Relaxed structures from a DFT study of these cases:
- tricarbonyl(trimethylenemethane)ruthenium adsorbed on a full inhibitor layer of butanethiol (bound by BuSH + OH* → C4H9S* + H2O; 3.8 per nm²) on a disordered RuO2 layer on Ru(0001), with 3.8 OH per nm² (a model of ruthenium's native oxide)
- the reaction [C4H9S]* + Ru(tmm)(CO)3 → [C4H9S]Ru(tmm)(CO)2* + CO (Ru(tmm)(CO)3 = tricarbonyl(trimethylenemethane)ruthenium) at a full inhibitor layer of butanethiol (bound by BuSH + OH* → C4H9S* + H2O; 3.8 per nm²) on a disordered RuO2 layer on Ru(0001), with 3.8 OH per nm² (a model of ruthenium's native oxide)
- the reaction Ru(tmm)(CO)3 → Ru(tmm)(CO)2* + CO (Ru(tmm)(CO)3 = tricarbonyl(trimethylenemethane)ruthenium) at a full inhibitor layer of butanethiol (bound by BuSH + OH* → C4H9S* + H2O; 3.8 per nm²) on a disordered RuO2 layer on Ru(0001), with 3.8 OH per nm² (a model of ruthenium's native oxide)
- tricarbonyl(trimethylenemethane)ruthenium adsorbed on a full inhibitor layer of butanethiol (bound by BuSH + OH* → C4H9S* + H2O; 3.8 per nm²), less one molecule per cell, on a disordered RuO2 layer on Ru(0001), with 3.8 OH per nm² (a model of ruthenium's native oxide)
- the reaction O-H* + Ru(tmm)(CO)3 → O-Ru(CO)3(tmm·H)* (Ru(tmm)(CO)3 = tricarbonyl(trimethylenemethane)ruthenium) at a full inhibitor layer of butanethiol (bound by BuSH + OH* → C4H9S* + H2O; 3.8 per nm²), less one molecule per cell, on a disordered RuO2 layer on Ru(0001), with 3.8 OH per nm² (a model of ruthenium's native oxide)
- the reaction [C4H9S]* + Ru(tmm)(CO)3 → [C4H9S]Ru(tmm)(CO)2* + CO (Ru(tmm)(CO)3 = tricarbonyl(trimethylenemethane)ruthenium) at a full inhibitor layer of butanethiol (bound by BuSH + OH* → C4H9S* + H2O; 3.8 per nm²), less one molecule per cell, on a disordered RuO2 layer on Ru(0001), with 3.8 OH per nm² (a model of ruthenium's native oxide)
- the reaction Ru(tmm)(CO)3 → Ru(tmm)(CO)2* + CO (Ru(tmm)(CO)3 = tricarbonyl(trimethylenemethane)ruthenium) at a full inhibitor layer of butanethiol (bound by BuSH + OH* → C4H9S* + H2O; 3.8 per nm²), less one molecule per cell, on a disordered RuO2 layer on Ru(0001), with 3.8 OH per nm² (a model of ruthenium's native oxide)

They can include metastable forms and reference structures, such as a clean host or a free molecule. Learned potentials proposed many of the starting structures, and made any amorphous part.

A slab (C27H52O33Ru92S5, net moment 1.5 μB), relaxed in r2SCAN+rVV10 with the first 25 atoms held:
209
Lattice="13.485 0 0 -6.7425 11.6784 0 0 0 30" pbc="T T F"
Ru 1.348 0.779 6
Ru 4.045 0.779 6
Ru 6.742 0.779 6
Ru 9.439 0.779 6
Ru 12.136 0.779 6
Ru 0 3.114 6
Ru 2.697 3.114 6
Ru 5.394 3.114 6
Ru 8.091 3.114 6
Ru 10.788 3.114 6
Ru -1.349 5.45 6
Ru 1.348 5.45 6
Ru 4.045 5.45 6
Ru 6.742 5.45 6
Ru 9.439 5.45 6
Ru -2.697 7.786 6
Ru 0 7.786 6
Ru 2.697 7.786 6
Ru 5.394 7.786 6
Ru 8.091 7.786 6
Ru -4.046 10.121 6
Ru -1.349 10.121 6
Ru 1.348 10.121 6
Ru 4.045 10.121 6
Ru 6.742 10.121 6
Ru 5.391 1.559 8.032
Ru 1.345 3.899 8.03
Ru 6.747 3.868 8.042
Ru 9.419 3.87 8.031
Ru -2.675 6.228 8.011
Ru -0.018 6.245 8.03
Ru 2.722 6.239 8.049
Ru 5.394 6.231 8.046
Ru 8.086 6.251 8.025
Ru -4.049 8.547 8.039
Ru -1.348 8.572 8.045
Ru 1.351 8.568 8.035
Ru 6.743 8.56 8.024
Ru -5.372 10.921 8.031
Ru -2.705 10.893 8.037
Ru 0.004 1.544 8.058
Ru 8.092 1.54 8.093
Ru 10.775 1.53 8.09
Ru 2.686 1.568 8.079
Ru -1.362 3.895 8.054
Ru 4.045 3.897 8.057
Ru 4.07 8.595 8.082
Ru -0.01 10.9 8.075
Ru 2.713 10.888 8.099
Ru 5.389 10.913 8.066
Ru 6.767 5.405 10.048
Ru 9.434 5.433 9.998
Ru 1.338 5.526 10.032
Ru 6.835 10.218 10.04
Ru 4.052 0.869 10.149
Ru 5.373 3.095 10.103
Ru 10.741 3.089 10.076
Ru -0.027 3.175 10.066
Ru 4.087 5.477 10.136
Ru -2.702 7.723 10.079
Ru -0.021 7.793 10.11
Ru 2.759 7.8 10.106
Ru 8.152 7.779 10.144
Ru -3.983 10.05 10.102
Ru 1.239 10.02 10.15
Ru 1.316 0.836 10.164
Ru 6.666 0.764 10.15
Ru 12.171 0.843 10.178
Ru 8.114 3.032 10.161
Ru 2.609 3.162 10.158
Ru -1.301 5.453 10.176
Ru 5.406 7.711 10.163
Ru -1.318 10.131 10.163
Ru 9.413 0.847 10.25
Ru 4.243 10.075 10.292
O 2.571 10.733 11.411
O -0.661 4.252 11.725
O -2.812 9.781 11.834
O 8.839 2.093 11.911
O 9.465 5.097 11.882
O 4.046 1.362 12.042
O 6.78 5.126 11.996
O 1.18 5.996 12.028
O 6.515 0.576 12.114
O 12.075 1.176 12.14
O 2.211 3.432 12.102
O 5.533 7.511 12.143
O 2.933 7.979 12.079
O 1.353 1.015 12.189
O 8.384 7.594 12.208
Ru 6.82 8.957 12.224
O 5.099 10.021 12.23
Ru 4.105 3.3 12.336
O 4.102 5.336 12.307
Ru -3.874 11.512 12.334
Ru 6.554 11.407 12.384
Ru -0.307 7.395 12.632
Ru -3.048 7.918 12.637
Ru -2.197 5.404 12.69
Ru 1.61 9.344 12.674
O -5.352 10.241 12.847
Ru -0.93 10.429 12.797
Ru 7.12 2.232 12.959
O 10.908 3.524 13.167
Ru 0.83 4.448 13.178
Ru 8.174 5.767 13.179
Ru 5.734 6.051 13.33
Ru 2.623 6.411 13.278
O 5.523 3.102 13.489
O -1.465 8.6 13.553
O 8.114 3.903 13.817
O -0.596 5.761 13.775
O -3.449 6.388 13.827
O 1.198 7.783 13.821
O 0.609 10.474 13.788
Ru 11.874 2.011 14.023
Ru 9.47 2.5 14.032
O 0.012 2.975 13.995
O 10.369 0.807 14.229
H 4.354 7.93 14.336
S -2.596 11.347 14.289
O 4.262 6.971 14.437
O 7.131 6.599 14.548
S -0.113 0.241 14.745
H -4.143 9.544 14.709
H 5.063 10.123 14.74
S 2.332 4.755 14.89
O 2.987 9.689 14.976
H 6.73 9.607 15.051
S 7.607 1.544 15.219
C -3.331 9.994 15.288
C 5.953 10.336 15.326
H -2 5.031 15.361
H -2.557 9.242 15.438
H 4.76 2.844 15.628
H 6.967 3.799 15.716
C 2.494 10.482 15.661
H 8.982 5.106 15.942
H 0.488 5.927 15.853
S 10.764 2.812 15.958
C 6.825 2.849 16.232
C -2.44 4.582 16.248
C 1.336 5.385 16.276
H 0.1 9.035 16.293
H -1.071 10.453 16.291
H -4.699 11.216 16.4
C 5.356 2.538 16.488
H 5.217 1.458 16.577
H -3.52 6.373 16.62
C -3.864 10.541 16.607
C 9.77 5.297 16.677
H 4.45 8.492 16.728
C -0.194 9.988 16.718
H 0.957 4.485 16.771
H 2.229 7.252 16.811
C 5.692 10.255 16.82
H 6.153 8.151 16.892
Ru 1.457 11.46 16.873
H -1.688 4.592 17.043
H -4.923 8.701 16.993
H 4.873 10.93 17.09
H -3.091 11.142 17.099
H 7.398 2.846 17.162
H 2.755 2.974 17.199
C 2.158 6.243 17.231
C 5.359 8.824 17.239
H 3.184 5.866 17.283
H -2.45 8.25 17.445
H 6.574 10.598 17.368
C -4.295 9.411 17.546
H 4.885 4.307 17.619
C 4.836 3.22 17.747
H 7.197 5.391 17.661
C 9.486 0.753 17.88
C -0.12 2.319 18.034
C 0.181 10.344 18.049
C 3.409 2.788 18.056
C 9.276 4.936 18.071
H 1.881 8.979 18.054
H 5.655 0.419 18.156
H 9.154 3.849 18.151
H -0.538 5.911 18.205
H -0.094 7.614 18.211
C -3.118 8.686 18.19
H 3.362 1.717 18.27
H -4.93 9.832 18.333
O 0.236 1.328 18.434
C 7.962 5.632 18.402
H 8.079 6.719 18.394
C 1.506 9.927 18.417
C -0.149 11.664 18.475
H 5.49 2.981 18.594
C 1.562 6.267 18.641
O 10.2 1.11 18.711
C 0.089 6.656 18.698
C 5.182 8.689 18.745
H 10.042 5.204 18.809
H -3.455 7.878 18.842
H -2.523 9.377 18.791
H 3.002 3.317 18.921
H 4.929 7.663 19.024
H 1.686 5.274 19.087
H 4.386 9.345 19.106
H 2.151 6.953 19.258
H 6.099 8.961 19.275
H 6.969 0.327 19.432
H 7.586 5.343 19.386
H 1.907 10.257 19.368
H -0.255 6.739 19.731

A slab (C26H52O32Ru92S5, net moment 1.5 μB), relaxed in r2SCAN+rVV10 with the first 25 atoms held:
207
Lattice="13.485 0 0 -6.7425 11.6784 0 0 0 30" pbc="T T F"
Ru 1.348 0.779 6
Ru 4.045 0.779 6
Ru 6.742 0.779 6
Ru 9.439 0.779 6
Ru 12.136 0.779 6
Ru 0 3.114 6
Ru 2.697 3.114 6
Ru 5.394 3.114 6
Ru 8.091 3.114 6
Ru 10.788 3.114 6
Ru -1.349 5.45 6
Ru 1.348 5.45 6
Ru 4.045 5.45 6
Ru 6.742 5.45 6
Ru 9.439 5.45 6
Ru -2.697 7.786 6
Ru 0 7.786 6
Ru 2.697 7.786 6
Ru 5.394 7.786 6
Ru 8.091 7.786 6
Ru -4.046 10.121 6
Ru -1.349 10.121 6
Ru 1.348 10.121 6
Ru 4.045 10.121 6
Ru 6.742 10.121 6
Ru 5.391 1.559 8.032
Ru 1.345 3.899 8.03
Ru 6.747 3.868 8.042
Ru 9.419 3.871 8.03
Ru -2.675 6.228 8.011
Ru -0.018 6.245 8.03
Ru 2.722 6.239 8.049
Ru 5.394 6.231 8.046
Ru 8.086 6.251 8.025
Ru -4.049 8.547 8.039
Ru -1.348 8.572 8.045
Ru 1.351 8.568 8.035
Ru 6.743 8.56 8.025
Ru -5.372 10.921 8.031
Ru -2.705 10.893 8.037
Ru 0.003 1.544 8.058
Ru 8.092 1.54 8.093
Ru 10.775 1.53 8.09
Ru 2.686 1.568 8.079
Ru -1.362 3.895 8.054
Ru 4.045 3.897 8.056
Ru 4.071 8.595 8.082
Ru -0.01 10.9 8.075
Ru 2.713 10.888 8.099
Ru 5.389 10.913 8.066
Ru 6.768 5.405 10.049
Ru 9.435 5.433 9.998
Ru 1.338 5.526 10.032
Ru 6.835 10.219 10.042
Ru 6.667 0.764 10.149
Ru 4.052 0.868 10.149
Ru 5.373 3.095 10.102
Ru 10.741 3.088 10.075
Ru -0.027 3.175 10.067
Ru 4.087 5.477 10.137
Ru -2.701 7.723 10.079
Ru -0.021 7.792 10.11
Ru 2.76 7.799 10.106
Ru 8.152 7.779 10.144
Ru 1.239 10.02 10.15
Ru -3.983 10.05 10.101
Ru 1.316 0.836 10.162
Ru 9.414 0.847 10.25
Ru 12.172 0.843 10.18
Ru 8.114 3.032 10.161
Ru 2.61 3.162 10.158
Ru -1.301 5.453 10.177
Ru 5.406 7.71 10.163
Ru -1.318 10.131 10.163
Ru 4.243 10.074 10.293
O 2.572 10.733 11.411
O -0.662 4.253 11.726
O -2.81 9.782 11.833
O 8.846 2.095 11.91
O 9.467 5.098 11.883
O 4.047 1.36 12.042
O 6.782 5.127 11.996
O 1.183 5.996 12.029
O 6.518 0.575 12.112
O 12.07 1.178 12.142
O 2.21 3.43 12.101
O 5.533 7.51 12.144
O 2.935 7.976 12.08
O 1.35 1.014 12.187
O 8.384 7.595 12.208
Ru 6.819 8.958 12.225
O 5.097 10.019 12.232
Ru 4.105 3.3 12.334
O 4.104 5.335 12.308
Ru -3.877 11.511 12.333
Ru 6.549 11.407 12.386
Ru -0.303 7.395 12.632
Ru -3.047 7.918 12.636
Ru -2.196 5.407 12.693
Ru 1.613 9.343 12.673
O -5.356 10.242 12.848
Ru -0.927 10.427 12.795
Ru 7.126 2.231 12.954
O 10.907 3.533 13.184
Ru 0.832 4.448 13.177
Ru 8.176 5.768 13.179
Ru 5.736 6.051 13.331
Ru 2.625 6.41 13.28
O 5.528 3.102 13.478
O -1.461 8.599 13.551
O 8.113 3.902 13.82
O -0.593 5.761 13.778
O -3.448 6.391 13.829
O 1.2 7.783 13.822
O 0.612 10.473 13.786
Ru 11.873 2.016 14.027
Ru 9.471 2.502 14.042
O 0.013 2.975 13.991
O 10.371 0.81 14.243
H 4.355 7.93 14.345
S -2.599 11.337 14.287
O 4.265 6.97 14.441
O 7.132 6.599 14.549
S -0.104 0.259 14.741
H -4.138 9.521 14.684
H 5.077 10.136 14.773
S 2.343 4.743 14.884
O 2.994 9.696 14.988
H 6.742 9.636 15.116
S 7.6 1.539 15.215
C -3.332 9.972 15.272
H -2.016 5.037 15.374
H -2.554 9.224 15.421
C 5.961 10.371 15.36
H 4.74 2.713 15.558
H 6.908 3.783 15.7
C 2.49 10.487 15.668
H 8.961 5.079 15.932
H 0.468 5.832 15.884
S 10.767 2.809 15.969
C 6.783 2.83 16.217
C -2.459 4.585 16.258
C 1.36 5.352 16.291
H 0.1 9.021 16.284
H -1.083 10.428 16.29
C 5.32 2.478 16.45
H -4.716 11.175 16.384
H 5.223 1.4 16.593
H -3.566 6.363 16.614
C -3.879 10.503 16.591
C 9.739 5.285 16.673
H 2.159 7.282 16.738
C -0.201 9.971 16.713
H 1.057 4.444 16.823
H 4.445 8.577 16.809
H -4.919 8.646 16.944
C 5.681 10.343 16.852
Ru 1.437 11.456 16.873
H 6.148 8.243 16.999
H 2.695 2.727 17.071
H -1.715 4.614 17.061
H 4.855 11.021 17.084
H -3.113 11.104 17.095
H 7.343 2.844 17.155
H 3.211 5.97 17.215
C 2.163 6.284 17.191
C 5.35 8.925 17.317
H -2.449 8.219 17.424
H 6.554 10.715 17.4
H 4.709 4.28 17.451
C -4.308 9.358 17.514
H 7.156 5.367 17.643
C 4.73 3.203 17.653
C 9.436 0.771 17.896
C 3.328 2.692 17.962
H 1.886 8.979 18.043
C 0.171 10.325 18.045
H 9.119 3.834 18.143
C 9.237 4.92 18.064
H 5.627 0.385 18.167
H -0.104 7.587 18.211
C -3.13 8.643 18.165
H 3.36 1.651 18.293
H -0.482 5.87 18.268
H -4.958 9.762 18.296
C 7.918 5.611 18.388
H 8.031 6.698 18.381
C 1.5 9.92 18.411
H 5.378 3.065 18.526
C -0.171 11.639 18.479
C 1.616 6.319 18.62
O 10.12 1.148 18.743
H 2.847 3.274 18.75
C 0.132 6.652 18.718
H 9.997 5.191 18.808
H -3.465 7.826 18.808
C 5.162 8.838 18.825
H -2.548 9.336 18.777
H 1.798 5.345 19.086
H 4.899 7.824 19.134
H 2.197 7.043 19.199
H 4.37 9.512 19.161
H 6.947 0.3 19.437
H 7.539 5.321 19.37
H 6.078 9.119 19.352
H 1.898 10.249 19.364
H -0.18 6.751 19.759
